Relaxed structures from a DFT study of cyclo[CH(SiH2)CHCHCHCH] adsorbed on Si-terminated NbSi2(10-12)

They can include metastable forms and reference structures, such as a clean host or a free molecule. Learned potentials proposed many of the starting structures, and made any amorphous part.

A slab (C5H7Nb27Si61), relaxed in rev-vdW-DF2 with the first 45 atoms held:
100
Lattice="14.3393 0 0 -4.658 10.7008 0 0 0 25" pbc="T T F"
Si 10.837 1.617 6
Si 6.56 2.243 6.037
Si -0.275 5.184 6
Si 9.787 5.81 6.037
Si 2.952 8.751 6
Si -1.325 9.377 6.037
Si 13.782 0.504 6.487
Si 2.67 4.071 6.487
Si 5.897 7.638 6.487
Nb 8.364 0.541 6.881
Si 4.105 1.081 6.863
Nb 11.592 4.108 6.881
Si 7.332 4.648 6.863
Nb 0.479 7.674 6.881
Si 10.559 8.215 6.863
Nb 0.284 2.986 7.313
Nb 3.511 6.553 7.313
Nb 6.738 10.12 7.313
Nb 1.702 0.082 7.744
Nb 4.929 3.648 7.744
Nb 8.156 7.215 7.744
Si 9.119 3.031 7.763
Si -1.993 6.598 7.763
Si 1.234 10.165 7.763
Si 12.238 1.901 8.138
Si 1.126 5.468 8.138
Si 4.353 9.035 8.138
Si 6.803 2.023 8.588
Si 2.526 2.649 8.626
Si 10.03 5.59 8.588
Si 5.753 6.216 8.626
Si -1.082 9.157 8.588
Si 8.981 9.783 8.626
Si 9.748 0.911 9.076
Si -1.364 4.478 9.076
Si 1.863 8.045 9.076
Nb 4.331 0.947 9.47
Si 0.071 1.487 9.451
Nb 7.558 4.514 9.47
Si 3.298 5.054 9.451
Nb 10.785 8.081 9.47
Si 6.525 8.621 9.451
Nb 10.589 3.393 9.901
Nb -0.523 6.96 9.901
Nb 2.704 10.526 9.901
Nb 12.008 0.489 10.299
Si 5.093 3.43 10.332
Nb 0.889 4.059 10.304
Si 8.319 7 10.332
Nb 4.131 7.625 10.306
Si -2.8 10.56 10.314
Si 8.214 2.302 10.701
Si 11.441 5.868 10.73
Si 0.332 9.441 10.697
Si 12.839 3.045 11.15
Si 2.714 2.415 11.206
Si 1.725 6.642 11.172
Si 9.181 9.567 11.247
Si 4.942 10.203 11.169
Si 5.95 5.984 11.334
Si 5.69 1.325 11.709
Si -2.172 8.471 11.696
Si 8.902 4.883 11.796
Nb 0.312 1.373 12.039
Nb 3.511 4.947 12.033
Nb 6.757 8.553 12.005
Si 10.482 1.887 12.229
Si -0.621 5.448 12.186
Si 2.566 9.018 12.204
Nb 3.352 0.194 12.399
Nb 6.551 3.718 12.456
Nb 9.832 7.327 12.462
Nb 7.956 0.859 12.811
Si 12.258 0.233 12.942
Si 1.167 3.798 12.939
Nb 11.23 4.476 12.903
Si 4.367 7.367 12.938
Nb 0.098 8.031 12.851
Si 4.094 2.626 13.179
Si -3.69 9.777 13.206
Si 7.477 6.404 13.259
Si 12.902 2.647 13.542
Si 8.916 3.199 13.62
Si 1.68 6.165 13.573
Si -2.083 6.885 13.564
Si 4.919 9.73 13.572
Si 1.044 10.431 13.594
H 10.879 4.741 14.803
Si 9.989 6.101 14.849
H 5.098 4.746 14.968
C 6.181 4.653 15.032
C 7.106 5.833 15.07
C 6.865 3.488 15.234
H 6.417 2.5 15.339
C 8.344 3.753 15.394
C 8.428 5.272 15.648
H 6.71 6.693 15.632
H 10.739 6.752 15.98
H 8.842 3.144 16.164
H 8.469 5.465 16.736

A slab (C5H7Nb27Si61), relaxed in rev-vdW-DF2 with the first 45 atoms held:
100
Lattice="14.3393 0 0 -4.658 10.7008 0 0 0 25" pbc="T T F"
Si 10.837 1.617 6
Si 6.56 2.243 6.037
Si -0.275 5.184 6
Si 9.787 5.81 6.037
Si 2.952 8.751 6
Si -1.325 9.377 6.037
Si 13.782 0.504 6.487
Si 2.67 4.071 6.487
Si 5.897 7.638 6.487
Nb 8.364 0.541 6.881
Si 4.105 1.081 6.863
Nb 11.592 4.108 6.881
Si 7.332 4.648 6.863
Nb 0.479 7.674 6.881
Si 10.559 8.215 6.863
Nb 0.284 2.986 7.313
Nb 3.511 6.553 7.313
Nb 6.738 10.12 7.313
Nb 1.702 0.082 7.744
Nb 4.929 3.648 7.744
Nb 8.156 7.215 7.744
Si 9.119 3.031 7.763
Si -1.993 6.598 7.763
Si 1.234 10.165 7.763
Si 12.238 1.901 8.138
Si 1.126 5.468 8.138
Si 4.353 9.035 8.138
Si 6.803 2.023 8.588
Si 2.526 2.649 8.626
Si 10.03 5.59 8.588
Si 5.753 6.216 8.626
Si -1.082 9.157 8.588
Si 8.981 9.783 8.626
Si 9.748 0.911 9.076
Si -1.364 4.478 9.076
Si 1.863 8.045 9.076
Nb 4.331 0.947 9.47
Si 0.071 1.487 9.451
Nb 7.558 4.514 9.47
Si 3.298 5.054 9.451
Nb 10.785 8.081 9.47
Si 6.525 8.621 9.451
Nb 10.589 3.393 9.901
Nb -0.523 6.96 9.901
Nb 2.704 10.526 9.901
Nb 11.998 0.493 10.318
Si 5.077 3.404 10.315
Nb 0.891 4.07 10.328
Si 8.315 7.003 10.325
Si -2.817 10.555 10.32
Nb 4.127 7.635 10.381
Si 8.219 2.325 10.697
Si 11.447 5.87 10.713
Si 0.299 9.428 10.693
Si 6.046 5.978 11.096
Si 2.74 2.419 11.212
Si 12.837 3.057 11.175
Si 1.757 6.685 11.229
Si 4.968 10.28 11.245
Si 9.175 9.565 11.256
Si 8.953 4.894 11.663
Si -2.206 8.473 11.708
Si 5.717 1.342 11.752
Nb 0.304 1.363 12.038
Nb 3.54 4.904 12.016
Nb 6.751 8.502 12.038
Si 2.43 9.102 12.125
Si 10.453 1.896 12.215
Si -0.656 5.429 12.21
Nb 3.322 0.214 12.411
Nb 6.564 3.798 12.401
Nb 9.79 7.338 12.415
Nb 7.973 0.945 12.851
Nb 11.191 4.444 12.87
Nb 0.029 8.005 12.881
Si 12.275 0.185 12.971
Si 1.208 3.677 12.956
Si 5.013 6.712 13.128
Si 4.128 2.626 13.236
Si -3.704 9.763 13.23
Si 7.484 6.17 13.271
Si 4.456 9.076 13.354
Si 1.649 5.959 13.515
Si -2.25 6.838 13.547
Si 12.774 2.557 13.563
Si 8.91 3.353 13.558
Si 0.915 10.355 13.639
H 0.052 8.126 14.87
C 8.749 0.206 15.246
Si 1.52 7.568 15.206
C 4.029 9.396 15.224
C 7.49 0.76 15.338
H 9.691 0.754 15.316
C 1.761 10.409 15.403
H 7.285 1.816 15.513
C 2.567 9.104 15.7
H 4.782 8.918 15.87
H 0.988 10.607 16.164
H 1.114 6.866 16.465
H 2.628 9.014 16.803
